Relaxed structures from a DFT study of these cases:
- WF6 adsorbed on amorphous SiO2 with 4.1 OH per nm²
- the reaction O-H* + WF6 → O-WF5* + HF on amorphous SiO2 with 4.1 OH per nm²
- the reaction WF6 → WF5* + F* (opening one of the surface's Si-O bonds) on amorphous SiO2 with 4.1 OH per nm²

They can include metastable forms and reference structures, such as a clean host or a free molecule. Learned potentials proposed many of the starting structures, and made any amorphous part.

A slab (F6H12O60Si29W), relaxed in r2SCAN+rVV10 with the first 34 atoms held:
108
Lattice="12.0481 0 0 -0.1842 12.0409 0 0 0 30" pbc="T T F"
H 6.495 8.504 6
H 1.397 2.37 6.221
H 5.891 4.253 6.189
H 11.44 11.547 6.236
O 0.269 11.59 6.618
O 0.771 2.226 6.933
O 8.161 3.645 7.092
H 10.634 4.226 7.212
Si 6.606 3.958 7.436
Si 6.571 8.685 7.449
Si 0.771 0.764 7.654
O 7.192 10.182 7.744
H 2.94 4.14 7.884
Si 9.444 3.98 8.027
O 5.941 2.668 8.148
O 7.549 7.546 8.092
O 5.076 8.57 8.086
O 2.237 0.405 8.21
O 6.488 5.182 8.481
O 9.145 0.083 8.704
O 11.695 0.874 8.784
O 9.067 5.368 8.81
O 3.884 10.753 8.875
O 9.703 2.679 8.951
Si 7.654 6.183 8.968
Si 7.948 10.878 9
Si 3.326 0.06 9.346
Si 10.2 1.178 9.301
Si 4.285 9.267 9.312
O 8.806 9.659 9.647
O 2.968 8.441 9.835
O 6.863 11.426 10.101
O 5.329 9.28 10.562
O 2.308 11.819 10.685
Si 3.017 4.292 9.329
O 3.013 5.889 9.455
O 4.47 1.164 9.66
Si 5.366 2.514 9.668
O 4.386 3.747 9.989
O 1.809 3.585 10.151
O 7.323 6.421 10.535
Si 2.854 7.018 10.567
O 6.533 2.618 10.801
O 10.348 1.093 10.903
Si 9.196 9.475 11.217
O 1.408 6.784 11.269
O 11.731 3.275 11.547
O 10.677 10.009 11.513
O 4.137 7.024 11.572
Si 1.298 3.309 11.665
O 9.004 7.961 11.715
Si 7.103 11.487 11.705
O 9.041 3.176 11.772
Si 10.452 2.362 11.915
Si 4.963 8.397 11.909
Si 7.606 2.436 12.008
Si 7.66 7.08 11.966
Si 2.012 0.279 12.142
O 7.951 0.859 12.055
O 8.177 10.361 12.103
O 1.946 1.914 12.225
O 0.338 11.783 12.392
O 6.409 7.992 12.492
O 1.701 4.573 12.636
Si 1.181 6.121 12.737
O 5.856 11.297 12.716
O 3.965 9.246 12.85
Si 11.41 10.588 12.83
O 7.949 6.041 13.162
O 11.719 6.135 13.34
O 2.774 11.622 13.264
O 10.725 1.833 13.406
O 0.2 9.322 13.391
O 7.114 2.782 13.508
O 1.962 7.182 13.703
O 10.359 11.255 13.897
Si 3.369 10.269 13.953
Si 1.162 8.452 14.37
Si 5.952 11.265 14.367
Si 10.288 0.73 14.505
F 3.833 2.639 14.517
H 8.026 10.423 14.549
Si 8.251 6.421 14.728
Si 11.208 6.577 14.84
O 9.713 7.151 14.768
O 6.222 0.726 14.909
O 8.744 1.026 14.853
Si 7.348 1.882 14.867
O 2.274 9.501 14.879
O 7.13 10.258 14.865
O 4.57 10.675 14.936
H 7.03 8.283 15.152
O 7.118 7.346 15.38
O 0.159 7.734 15.427
F 1.694 3.772 15.535
O 8.368 5.051 15.6
F 1.992 1.213 15.652
O 11.144 5.278 15.82
H 0.005 0.693 15.889
O 11.122 0.924 15.872
H 11.898 4.683 15.877
H 9.272 4.87 15.908
H 7.456 3.707 16.087
W 3.047 2.655 16.171
O 7.132 2.788 16.164
F 4.031 4.118 16.638
F 4.269 1.502 16.867
F 2.178 2.686 17.79

A slab (F6H12O60Si29W), relaxed in r2SCAN+rVV10 with the first 34 atoms held:
108
Lattice="12.0481 0 0 -0.1842 12.0409 0 0 0 30" pbc="T T F"
H 6.495 8.504 6
H 1.397 2.37 6.221
H 5.891 4.253 6.189
H 11.44 11.547 6.236
O 0.269 11.59 6.618
O 0.771 2.226 6.933
O 8.161 3.645 7.092
H 10.634 4.226 7.212
Si 6.606 3.958 7.436
Si 6.571 8.685 7.449
Si 0.771 0.764 7.654
O 7.192 10.182 7.744
H 2.94 4.14 7.884
Si 9.444 3.98 8.027
O 5.941 2.668 8.148
O 7.549 7.546 8.092
O 5.076 8.57 8.086
O 2.237 0.405 8.21
O 6.488 5.182 8.481
O 9.145 0.083 8.704
O 11.695 0.874 8.784
O 9.067 5.368 8.81
O 3.884 10.753 8.875
O 9.703 2.679 8.951
Si 7.654 6.183 8.968
Si 7.948 10.878 9
Si 3.326 0.06 9.346
Si 10.2 1.178 9.301
Si 4.285 9.267 9.312
O 8.806 9.659 9.647
O 2.968 8.441 9.835
O 6.863 11.426 10.101
O 5.329 9.28 10.562
O 2.308 11.819 10.685
Si 3.016 4.29 9.329
O 3.011 5.886 9.454
O 4.471 1.164 9.66
Si 5.366 2.514 9.669
O 4.386 3.747 9.989
O 1.811 3.577 10.15
O 7.324 6.419 10.536
Si 2.854 7.017 10.564
O 6.534 2.619 10.803
O 10.352 1.098 10.903
Si 9.193 9.474 11.218
O 1.406 6.787 11.263
O 10.673 10.007 11.516
O 11.732 3.28 11.552
O 4.138 7.023 11.569
Si 1.301 3.305 11.666
O 9.002 7.96 11.716
Si 7.101 11.491 11.705
O 9.042 3.179 11.779
Si 10.454 2.366 11.915
Si 4.963 8.395 11.909
O 7.961 0.86 12.042
Si 7.607 2.434 12.008
Si 7.66 7.078 11.966
Si 2.009 0.273 12.143
O 8.169 10.357 12.106
O 1.941 1.908 12.226
O 0.335 11.776 12.387
O 6.409 7.99 12.491
O 1.709 4.574 12.627
Si 1.183 6.119 12.728
O 5.855 11.32 12.721
Si 11.414 10.58 12.833
O 3.972 9.242 12.856
O 7.95 6.042 13.165
O 11.717 6.128 13.325
O 2.775 11.608 13.252
O 10.726 1.836 13.409
O 0.198 9.312 13.393
O 7.114 2.766 13.512
O 1.961 7.174 13.699
O 10.355 11.243 13.897
Si 3.366 10.264 13.956
Si 1.162 8.441 14.372
H 7.995 10.385 14.448
Si 5.942 11.274 14.373
Si 10.287 0.722 14.485
F 3.731 2.662 14.534
Si 8.252 6.428 14.729
O 8.731 0.973 14.824
Si 11.208 6.564 14.827
O 9.717 7.154 14.766
O 6.207 0.729 14.938
Si 7.353 1.865 14.87
O 2.274 9.489 14.88
O 7.127 10.265 14.853
O 4.563 10.677 14.941
H 7.019 8.286 15.143
F 1.326 3.366 15.317
O 7.122 7.354 15.383
O 0.158 7.716 15.424
O 8.373 5.064 15.61
F 2.182 0.921 15.663
H 11.82 4.568 15.71
O 11.225 0.981 15.78
O 11.142 5.249 15.788
H 9.288 4.88 15.887
W 2.817 2.582 16.122
H 7.513 3.7 16.075
O 7.221 2.772 16.175
F 3.415 4.266 16.542
H 11.005 0.551 16.608
F 4.234 1.833 16.99
F 1.841 2.528 17.682

A slab (F6H12O60Si29W), relaxed in r2SCAN+rVV10 with the first 34 atoms held:
108
Lattice="12.0481 0 0 -0.1842 12.0409 0 0 0 30" pbc="T T F"
H 6.495 8.504 6
H 1.397 2.37 6.221
H 5.891 4.253 6.189
H 11.44 11.547 6.236
O 0.269 11.59 6.618
O 0.771 2.226 6.933
O 8.161 3.645 7.092
H 10.634 4.226 7.212
Si 6.606 3.958 7.436
Si 6.571 8.685 7.449
Si 0.771 0.764 7.654
O 7.192 10.182 7.744
H 2.94 4.14 7.884
Si 9.444 3.98 8.027
O 5.941 2.668 8.148
O 7.549 7.546 8.092
O 5.076 8.57 8.086
O 2.237 0.405 8.21
O 6.488 5.182 8.481
O 9.145 0.083 8.704
O 11.695 0.874 8.784
O 9.067 5.368 8.81
O 3.884 10.753 8.875
O 9.703 2.679 8.951
Si 7.654 6.183 8.968
Si 7.948 10.878 9
Si 3.326 0.06 9.346
Si 10.2 1.178 9.301
Si 4.285 9.267 9.312
O 8.806 9.659 9.647
O 2.968 8.441 9.835
O 6.863 11.426 10.101
O 5.329 9.28 10.562
O 2.308 11.819 10.685
Si 3.015 4.292 9.328
O 3.008 5.888 9.455
O 4.471 1.165 9.66
Si 5.366 2.515 9.67
O 4.385 3.748 9.989
O 1.807 3.581 10.146
O 7.321 6.419 10.535
Si 2.85 7.018 10.566
O 6.529 2.622 10.81
O 10.349 1.097 10.903
Si 9.196 9.473 11.215
O 1.402 6.788 11.265
O 11.729 3.279 11.545
O 10.68 9.998 11.504
O 4.134 7.024 11.569
Si 1.298 3.307 11.661
O 8.999 7.96 11.716
Si 7.105 11.49 11.705
O 9.039 3.18 11.782
Si 10.452 2.366 11.914
Si 4.96 8.396 11.908
O 7.961 0.861 12.041
Si 7.605 2.434 12.013
Si 7.656 7.079 11.965
Si 2.013 0.279 12.144
O 8.177 10.36 12.104
O 1.947 1.914 12.218
O 0.338 11.778 12.38
O 6.404 7.989 12.493
O 1.699 4.574 12.625
Si 1.179 6.121 12.732
O 5.862 11.316 12.724
O 3.965 9.249 12.847
Si 11.421 10.576 12.819
O 7.948 6.041 13.163
O 11.719 6.137 13.342
O 2.772 11.62 13.266
O 10.73 1.833 13.404
O 0.213 9.312 13.378
O 7.118 2.758 13.523
O 1.966 7.181 13.696
O 10.359 11.228 13.883
Si 3.373 10.272 13.955
F 4.287 5.423 14.26
Si 1.173 8.451 14.367
H 8.009 10.381 14.449
Si 5.955 11.265 14.376
Si 10.304 0.708 14.474
Si 8.256 6.431 14.724
O 8.749 0.957 14.818
Si 11.21 6.59 14.838
O 9.714 7.168 14.76
O 7.14 10.25 14.848
Si 7.373 1.85 14.876
O 2.28 9.499 14.88
O 4.577 10.662 14.938
O 6.229 0.715 14.95
H 7.03 8.293 15.138
O 7.115 7.355 15.371
O 0.166 7.74 15.426
F 4.058 3.199 15.519
F 2.02 4.797 15.51
O 8.386 5.068 15.605
O 11.262 0.955 15.755
O 11.132 5.298 15.83
H 11.914 4.748 15.939
H 9.297 4.892 15.895
W 3.822 4.96 15.973
H 7.551 3.688 16.078
O 7.267 2.758 16.183
F 3.491 6.728 16.354
H 11.144 0.419 16.54
F 5.549 5.12 16.536
F 3.344 4.473 17.681

A slab (F6H12O60Si29W), relaxed in r2SCAN+rVV10 with the first 34 atoms held:
108
Lattice="12.0481 0 0 -0.1842 12.0409 0 0 0 30" pbc="T T F"
H 6.495 8.504 6
H 1.397 2.37 6.221
H 5.891 4.253 6.189
H 11.44 11.547 6.236
O 0.269 11.59 6.618
O 0.771 2.226 6.933
O 8.161 3.645 7.092
H 10.634 4.226 7.212
Si 6.606 3.958 7.436
Si 6.571 8.685 7.449
Si 0.771 0.764 7.654
O 7.192 10.182 7.744
H 2.94 4.14 7.884
Si 9.444 3.98 8.027
O 5.941 2.668 8.148
O 7.549 7.546 8.092
O 5.076 8.57 8.086
O 2.237 0.405 8.21
O 6.488 5.182 8.481
O 9.145 0.083 8.704
O 11.695 0.874 8.784
O 9.067 5.368 8.81
O 3.884 10.753 8.875
O 9.703 2.679 8.951
Si 7.654 6.183 8.968
Si 7.948 10.878 9
Si 3.326 0.06 9.346
Si 10.2 1.178 9.301
Si 4.285 9.267 9.312
O 8.806 9.659 9.647
O 2.968 8.441 9.835
O 6.863 11.426 10.101
O 5.329 9.28 10.562
O 2.308 11.819 10.685
Si 3.02 4.296 9.327
O 3.034 5.893 9.448
O 4.473 1.162 9.66
Si 5.368 2.513 9.67
O 4.384 3.743 9.99
O 1.805 3.601 10.149
O 7.321 6.422 10.536
Si 2.854 7.016 10.562
O 6.53 2.623 10.811
O 10.35 1.097 10.903
O 1.402 6.769 11.246
Si 9.192 9.474 11.216
O 11.73 3.278 11.548
O 10.675 10.006 11.497
O 4.128 7.028 11.58
Si 1.299 3.314 11.663
O 8.996 7.963 11.721
Si 7.103 11.492 11.705
O 9.041 3.181 11.782
Si 10.453 2.366 11.915
Si 4.953 8.403 11.911
O 7.963 0.862 12.039
Si 7.607 2.435 12.014
Si 7.649 7.084 11.967
Si 2.011 0.286 12.14
O 8.173 10.361 12.105
O 1.952 1.92 12.211
O 0.332 11.792 12.368
O 6.398 7.994 12.496
O 1.696 4.575 12.638
Si 1.176 6.122 12.72
O 5.859 11.323 12.724
O 3.953 9.271 12.83
Si 11.417 10.589 12.808
O 7.936 6.048 13.17
O 11.715 6.131 13.329
O 2.762 11.631 13.271
O 10.727 1.834 13.407
O 0.209 9.327 13.365
O 7.124 2.758 13.525
O 1.95 7.2 13.67
O 10.36 11.237 13.875
Si 3.365 10.279 13.951
Si 1.162 8.464 14.353
Si 5.948 11.272 14.376
Si 10.294 0.709 14.476
H 8.004 10.397 14.457
Si 8.258 6.439 14.727
O 8.736 0.937 14.812
Si 11.215 6.586 14.825
O 9.721 7.161 14.753
Si 7.372 1.849 14.877
O 2.273 9.503 14.875
O 7.134 10.258 14.85
O 4.571 10.663 14.935
O 6.218 0.723 14.95
F 4.345 7.252 15.091
H 7.05 8.32 15.133
O 7.149 7.389 15.388
O 0.16 7.744 15.41
F 2.789 5.143 15.492
O 8.369 5.085 15.622
O 11.234 0.947 15.772
F 5.37 4.987 15.756
O 11.148 5.293 15.818
H 11.901 4.703 15.897
H 9.276 4.897 15.913
H 7.53 3.688 16.075
O 7.308 2.744 16.194
W 4.066 6.067 16.465
H 10.942 0.619 16.623
F 2.704 7.149 17.072
F 5.246 6.945 17.55
F 3.78 4.873 17.836

A slab (F6H12O60Si29W), relaxed in r2SCAN+rVV10 with the first 34 atoms held:
108
Lattice="12.0481 0 0 -0.1842 12.0409 0 0 0 30" pbc="T T F"
H 6.495 8.504 6
H 1.397 2.37 6.221
H 5.891 4.253 6.189
H 11.44 11.547 6.236
O 0.269 11.59 6.618
O 0.771 2.226 6.933
O 8.161 3.645 7.092
H 10.634 4.226 7.212
Si 6.606 3.958 7.436
Si 6.571 8.685 7.449
Si 0.771 0.764 7.654
O 7.192 10.182 7.744
H 2.94 4.14 7.884
Si 9.444 3.98 8.027
O 5.941 2.668 8.148
O 7.549 7.546 8.092
O 5.076 8.57 8.086
O 2.237 0.405 8.21
O 6.488 5.182 8.481
O 9.145 0.083 8.704
O 11.695 0.874 8.784
O 9.067 5.368 8.81
O 3.884 10.753 8.875
O 9.703 2.679 8.951
Si 7.654 6.183 8.968
Si 7.948 10.878 9
Si 3.326 0.06 9.346
Si 10.2 1.178 9.301
Si 4.285 9.267 9.312
O 8.806 9.659 9.647
O 2.968 8.441 9.835
O 6.863 11.426 10.101
O 5.329 9.28 10.562
O 2.308 11.819 10.685
Si 3.015 4.29 9.33
O 3.013 5.887 9.454
O 4.471 1.163 9.66
Si 5.366 2.513 9.668
O 4.385 3.745 9.99
O 1.809 3.582 10.156
O 7.325 6.419 10.535
Si 2.855 7.017 10.565
O 6.536 2.619 10.799
O 10.35 1.095 10.904
Si 9.196 9.475 11.217
O 1.409 6.784 11.265
O 10.676 10.009 11.513
O 11.735 3.269 11.564
O 4.141 7.022 11.567
Si 1.304 3.305 11.673
O 9.006 7.961 11.714
Si 7.101 11.489 11.706
O 9.044 3.175 11.784
Si 10.454 2.357 11.923
Si 4.966 8.394 11.909
O 7.956 0.86 12.049
Si 7.607 2.435 12.007
Si 7.662 7.08 11.965
Si 2.014 0.274 12.143
O 8.171 10.358 12.105
O 1.951 1.909 12.229
O 0.339 11.781 12.39
O 6.413 7.991 12.49
O 1.707 4.574 12.637
Si 1.183 6.121 12.732
O 5.855 11.316 12.722
Si 11.415 10.584 12.831
O 3.976 9.237 12.86
O 7.951 6.042 13.163
O 2.784 11.604 13.244
O 11.716 6.132 13.327
O 10.72 1.825 13.417
O 0.199 9.316 13.39
O 7.104 2.777 13.506
O 1.959 7.178 13.703
O 10.354 11.248 13.888
Si 3.369 10.262 13.956
Si 1.161 8.447 14.373
Si 5.94 11.28 14.374
Si 10.27 0.712 14.497
H 8.001 10.402 14.475
F 3.663 2.73 14.6
Si 8.251 6.431 14.725
O 8.718 0.993 14.835
Si 11.204 6.575 14.826
O 9.713 7.163 14.762
O 6.192 0.741 14.929
Si 7.335 1.879 14.866
O 2.274 9.493 14.879
O 7.127 10.28 14.865
O 4.563 10.678 14.943
H 7.021 8.289 15.151
F 1.228 3.348 15.338
O 7.117 7.353 15.379
O 0.155 7.724 15.424
F 2.083 0.895 15.535
O 8.379 5.066 15.604
H 11.827 4.591 15.716
O 11.177 0.879 15.829
O 11.138 5.262 15.792
H 9.295 4.891 15.884
W 2.696 2.514 16.142
H 7.505 3.713 16.071
O 7.204 2.787 16.171
H 10.725 1.037 16.658
F 3.246 4.169 16.717
F 4.097 1.712 16.987
F 1.667 2.334 17.658

A slab (F6H12O60Si29W), relaxed in r2SCAN+rVV10 with the first 34 atoms held:
108
Lattice="12.0481 0 0 -0.1842 12.0409 0 0 0 30" pbc="T T F"
H 6.495 8.504 6
H 1.397 2.37 6.221
H 5.891 4.253 6.189
H 11.44 11.547 6.236
O 0.269 11.59 6.618
O 0.771 2.226 6.933
O 8.161 3.645 7.092
H 10.634 4.226 7.212
Si 6.606 3.958 7.436
Si 6.571 8.685 7.449
Si 0.771 0.764 7.654
O 7.192 10.182 7.744
H 2.94 4.14 7.884
Si 9.444 3.98 8.027
O 5.941 2.668 8.148
O 7.549 7.546 8.092
O 5.076 8.57 8.086
O 2.237 0.405 8.21
O 6.488 5.182 8.481
O 9.145 0.083 8.704
O 11.695 0.874 8.784
O 9.067 5.368 8.81
O 3.884 10.753 8.875
O 9.703 2.679 8.951
Si 7.654 6.183 8.968
Si 7.948 10.878 9
Si 3.326 0.06 9.346
Si 10.2 1.178 9.301
Si 4.285 9.267 9.312
O 8.806 9.659 9.647
O 2.968 8.441 9.835
O 6.863 11.426 10.101
O 5.329 9.28 10.562
O 2.308 11.819 10.685
Si 3.006 4.294 9.331
O 2.999 5.891 9.456
O 4.472 1.165 9.659
Si 5.36 2.519 9.666
O 4.377 3.749 9.987
O 1.801 3.589 10.16
O 7.321 6.415 10.536
Si 2.85 7.019 10.571
O 6.529 2.638 10.8
O 10.352 1.102 10.904
Si 9.186 9.472 11.22
O 1.411 6.785 11.286
O 10.668 9.992 11.52
O 11.735 3.276 11.577
O 4.139 7.023 11.569
Si 1.307 3.306 11.68
O 8.992 7.96 11.717
Si 7.099 11.496 11.705
O 9.042 3.186 11.788
Si 10.452 2.368 11.915
Si 4.959 8.397 11.911
O 7.962 0.871 12.017
Si 7.603 2.442 11.999
Si 7.65 7.076 11.967
Si 2.012 0.274 12.142
O 8.177 10.371 12.112
O 1.954 1.909 12.222
O 0.331 11.767 12.317
O 6.406 7.996 12.489
O 1.707 4.568 12.65
O 5.86 11.338 12.731
Si 1.186 6.114 12.752
Si 11.455 10.561 12.807
O 3.969 9.242 12.859
O 7.934 6.042 13.169
O 2.772 11.598 13.245
O 11.719 6.127 13.347
O 10.707 1.818 13.415
O 0.249 9.3 13.353
O 7.107 2.759 13.508
O 1.97 7.16 13.728
O 10.435 11.22 13.924
Si 3.361 10.264 13.962
Si 10.236 0.674 14.428
Si 1.175 8.439 14.379
Si 5.927 11.285 14.385
H 7.975 10.383 14.454
O 8.681 0.871 14.742
Si 8.237 6.457 14.729
O 9.702 7.183 14.745
Si 11.191 6.588 14.836
F 1.002 0.682 14.853
Si 7.349 1.844 14.851
O 2.277 9.49 14.893
O 7.112 10.274 14.867
O 4.559 10.672 14.944
O 6.178 0.744 14.955
H 7.011 8.328 15.145
O 7.106 7.39 15.367
O 0.139 7.747 15.42
F 0.562 2.949 15.544
O 8.36 5.104 15.628
H 11.759 4.597 15.798
O 11.1 5.302 15.827
O 10.946 0.959 15.923
H 9.274 4.954 15.929
H 7.607 3.687 16.05
O 7.416 2.732 16.17
F 2.709 0.719 16.464
H 10.327 1.173 16.634
W 1.008 1.431 16.572
F 0.48 11.864 17.399
F 2.043 2.677 17.451
F 11.862 2.037 17.881

A slab (H12O60Si29), relaxed in r2SCAN+rVV10 with the first 34 atoms held:
101
Lattice="12.0481 0 0 -0.1842 12.0409 0 0 0 30" pbc="T T F"
H 6.495 8.504 6
H 1.397 2.37 6.221
H 5.891 4.253 6.189
H 11.44 11.547 6.236
O 0.269 11.59 6.618
O 0.771 2.226 6.933
O 8.161 3.645 7.092
H 10.634 4.226 7.212
Si 6.606 3.958 7.436
Si 6.571 8.685 7.449
Si 0.771 0.764 7.654
O 7.192 10.182 7.744
H 2.94 4.14 7.884
Si 9.444 3.98 8.027
O 5.941 2.668 8.148
O 7.549 7.546 8.092
O 5.076 8.57 8.086
O 2.237 0.405 8.21
O 6.488 5.182 8.481
O 9.145 0.083 8.704
O 11.695 0.874 8.784
O 9.067 5.368 8.81
O 3.884 10.753 8.875
O 9.703 2.679 8.951
Si 7.654 6.183 8.968
Si 7.948 10.878 9
Si 3.326 0.06 9.346
Si 10.2 1.178 9.301
Si 4.285 9.267 9.312
O 8.806 9.659 9.647
O 2.968 8.441 9.835
O 6.863 11.426 10.101
O 5.329 9.28 10.562
O 2.308 11.819 10.685
Si 3.009 4.295 9.33
O 2.997 5.89 9.469
O 4.471 1.167 9.662
Si 5.363 2.52 9.669
O 4.382 3.753 9.985
O 1.807 3.579 10.15
O 7.338 6.41 10.544
Si 2.842 7.023 10.579
O 6.525 2.645 10.81
O 10.359 1.094 10.9
Si 9.194 9.478 11.217
O 1.403 6.793 11.294
O 10.687 9.985 11.486
O 11.739 3.272 11.559
O 4.127 7.034 11.584
O 9.058 3.196 11.747
Si 1.306 3.305 11.669
O 9.002 7.967 11.728
Si 7.111 11.504 11.706
Si 10.457 2.363 11.908
Si 4.959 8.404 11.911
O 7.977 0.879 11.999
Si 7.627 2.45 11.987
Si 7.659 7.087 11.971
Si 2.009 0.281 12.138
O 8.179 10.372 12.102
O 1.958 1.912 12.221
O 0.329 11.786 12.345
O 6.406 8 12.478
O 1.708 4.566 12.637
O 5.869 11.378 12.74
Si 1.174 6.105 12.753
Si 11.458 10.55 12.786
O 3.985 9.267 12.863
O 7.932 6.085 13.211
O 11.702 6.116 13.341
O 0.285 9.298 13.309
O 2.746 11.614 13.27
O 10.698 1.817 13.401
O 7.19 2.769 13.515
O 1.959 7.142 13.741
O 10.423 11.176 13.883
Si 3.364 10.278 13.964
Si 10.327 0.644 14.447
Si 1.172 8.44 14.366
Si 5.927 11.361 14.393
O 8.742 0.809 14.732
Si 7.468 1.841 14.845
Si 8.156 6.569 14.759
H 8.019 10.741 14.8
Si 11.251 6.512 14.869
O 9.717 6.973 14.893
O 2.29 9.478 14.89
O 7.129 10.384 14.905
O 4.558 10.729 14.939
O 6.222 0.815 14.971
H 7.188 8.669 15.045
O 7.185 7.723 15.283
O 0.111 7.776 15.402
O 11.229 0.775 15.78
O 11.509 5.191 15.776
O 7.808 5.333 15.781
H 7.762 3.711 15.983
O 7.639 2.752 16.142
H 11.259 1.627 16.218
H 7.149 5.611 16.425
H 11.481 5.297 16.729

A slab (F5H11O60Si29W), relaxed in r2SCAN+rVV10 with the first 34 atoms held:
106
Lattice="12.0481 0 0 -0.1842 12.0409 0 0 0 30" pbc="T T F"
H 6.495 8.504 6
H 1.397 2.37 6.221
H 5.891 4.253 6.189
H 11.44 11.547 6.236
O 0.269 11.59 6.618
O 0.771 2.226 6.933
O 8.161 3.645 7.092
H 10.634 4.226 7.212
Si 6.606 3.958 7.436
Si 6.571 8.685 7.449
Si 0.771 0.764 7.654
O 7.192 10.182 7.744
H 2.94 4.14 7.884
Si 9.444 3.98 8.027
O 5.941 2.668 8.148
O 7.549 7.546 8.092
O 5.076 8.57 8.086
O 2.237 0.405 8.21
O 6.488 5.182 8.481
O 9.145 0.083 8.704
O 11.695 0.874 8.784
O 9.067 5.368 8.81
O 3.884 10.753 8.875
O 9.703 2.679 8.951
Si 7.654 6.183 8.968
Si 7.948 10.878 9
Si 3.326 0.06 9.346
Si 10.2 1.178 9.301
Si 4.285 9.267 9.312
O 8.806 9.659 9.647
O 2.968 8.441 9.835
O 6.863 11.426 10.101
O 5.329 9.28 10.562
O 2.308 11.819 10.685
Si 3.006 4.293 9.33
O 2.994 5.888 9.46
O 4.474 1.165 9.663
Si 5.362 2.521 9.671
O 4.382 3.753 9.986
O 1.807 3.571 10.151
O 7.307 6.432 10.525
Si 2.846 7.019 10.575
O 6.517 2.637 10.832
O 10.321 1.082 10.904
Si 9.211 9.472 11.21
O 1.41 6.785 11.291
O 11.73 3.249 11.546
O 10.702 9.978 11.487
O 4.143 7.02 11.564
Si 1.3 3.297 11.67
O 8.996 7.964 11.71
Si 7.103 11.474 11.704
O 9.04 3.165 11.794
Si 10.454 2.344 11.922
Si 4.956 8.397 11.908
Si 7.601 2.444 12.023
Si 7.648 7.09 11.953
Si 2.015 0.271 12.147
O 7.905 0.862 12.091
O 8.209 10.381 12.1
O 1.953 1.903 12.223
O 0.339 11.768 12.368
O 6.406 8.007 12.491
O 1.697 4.559 12.633
O 5.86 11.249 12.714
Si 1.175 6.106 12.756
O 3.95 9.239 12.845
Si 11.452 10.54 12.803
O 7.931 6.028 13.123
O 11.713 6.129 13.346
O 0.256 9.284 13.342
O 2.766 11.606 13.272
O 10.726 1.795 13.406
O 7.159 2.775 13.57
O 1.974 7.146 13.729
O 10.393 11.184 13.875
Si 3.35 10.249 13.962
Si 1.166 8.418 14.379
Si 5.95 11.199 14.36
Si 10.366 0.647 14.482
H 8.018 10.332 14.497
Si 8.252 6.393 14.689
O 9.7 7.122 14.738
O 8.805 0.933 14.844
Si 7.421 1.756 14.813
O 6.246 0.676 14.896
Si 11.202 6.542 14.864
O 2.272 9.474 14.892
O 7.135 10.211 14.865
O 4.567 10.641 14.938
H 7.018 8.233 15.188
O 7.105 7.286 15.369
O 0.133 7.734 15.419
O 8.442 5.006 15.508
H 7.66 4.487 15.714
O 11.299 0.73 15.787
O 11.282 5.271 15.852
H 10.436 4.853 16.056
O 7.344 2.607 16.228
H 11.222 1.492 16.368
F 9.681 2.751 17.401
F 8.138 0.648 17.757
W 7.93 2.466 17.994
F 7.73 4.273 18.267
F 6.239 2.198 18.651
F 8.644 2.256 19.681

A slab (F5H11O60Si29W), relaxed in r2SCAN+rVV10 with the first 34 atoms held:
106
Lattice="12.0481 0 0 -0.1842 12.0409 0 0 0 30" pbc="T T F"
H 6.495 8.504 6
H 1.397 2.37 6.221
H 5.891 4.253 6.189
H 11.44 11.547 6.236
O 0.269 11.59 6.618
O 0.771 2.226 6.933
O 8.161 3.645 7.092
H 10.634 4.226 7.212
Si 6.606 3.958 7.436
Si 6.571 8.685 7.449
Si 0.771 0.764 7.654
O 7.192 10.182 7.744
H 2.94 4.14 7.884
Si 9.444 3.98 8.027
O 5.941 2.668 8.148
O 7.549 7.546 8.092
O 5.076 8.57 8.086
O 2.237 0.405 8.21
O 6.488 5.182 8.481
O 9.145 0.083 8.704
O 11.695 0.874 8.784
O 9.067 5.368 8.81
O 3.884 10.753 8.875
O 9.703 2.679 8.951
Si 7.654 6.183 8.968
Si 7.948 10.878 9
Si 3.326 0.06 9.346
Si 10.2 1.178 9.301
Si 4.285 9.267 9.312
O 8.806 9.659 9.647
O 2.968 8.441 9.835
O 6.863 11.426 10.101
O 5.329 9.28 10.562
O 2.308 11.819 10.685
Si 3.008 4.297 9.331
O 3.008 5.892 9.466
O 4.472 1.163 9.659
Si 5.359 2.517 9.663
O 4.378 3.747 9.987
O 1.8 3.594 10.153
O 7.298 6.467 10.51
Si 2.852 7.023 10.577
O 6.529 2.63 10.794
O 10.334 1.092 10.903
Si 9.186 9.477 11.218
O 1.411 6.797 11.288
O 11.727 3.269 11.548
O 10.668 10.01 11.49
O 4.135 7.033 11.582
Si 1.295 3.31 11.67
O 8.999 7.968 11.739
Si 7.09 11.497 11.707
O 9.039 3.173 11.775
Si 10.451 2.356 11.922
Si 4.977 8.395 11.922
Si 7.6 2.45 11.995
Si 7.669 7.063 11.955
Si 2.003 0.286 12.136
O 7.934 0.872 12.069
O 8.159 10.362 12.106
O 1.958 1.92 12.215
O 0.316 11.811 12.346
O 6.41 7.941 12.529
O 1.688 4.575 12.64
Si 1.164 6.118 12.745
O 5.842 11.329 12.721
Si 11.418 10.599 12.793
O 3.999 9.248 12.882
O 8.002 5.892 12.995
O 11.686 6.14 13.315
O 0.243 9.347 13.327
O 2.741 11.604 13.258
O 10.736 1.813 13.405
O 7.078 2.806 13.498
O 1.921 7.169 13.743
O 10.354 11.234 13.859
Si 3.363 10.277 13.966
Si 1.137 8.474 14.359
H 7.941 10.298 14.367
Si 5.937 11.305 14.377
Si 10.312 0.692 14.488
Si 8.471 5.744 14.542
O 8.765 1.041 14.837
Si 7.385 1.877 14.801
O 9.1 4.262 14.764
Si 11.24 6.535 14.845
O 9.657 6.84 14.839
O 6.213 0.785 14.912
O 2.274 9.487 14.885
O 7.13 10.346 14.883
O 4.547 10.733 14.948
H 9.911 4.232 15.293
H 6.68 6.757 15.426
O 0.054 7.815 15.387
O 7.209 5.962 15.523
O 11.226 0.748 15.809
O 11.552 5.224 15.773
O 7.296 2.761 16.193
H 10.974 1.374 16.494
H 11.819 5.361 16.684
F 9.658 2.614 17.324
F 8.277 4.705 17.833
W 7.894 2.905 17.922
F 7.674 1.082 18.141
F 6.23 3.279 18.593
F 8.598 2.874 19.638
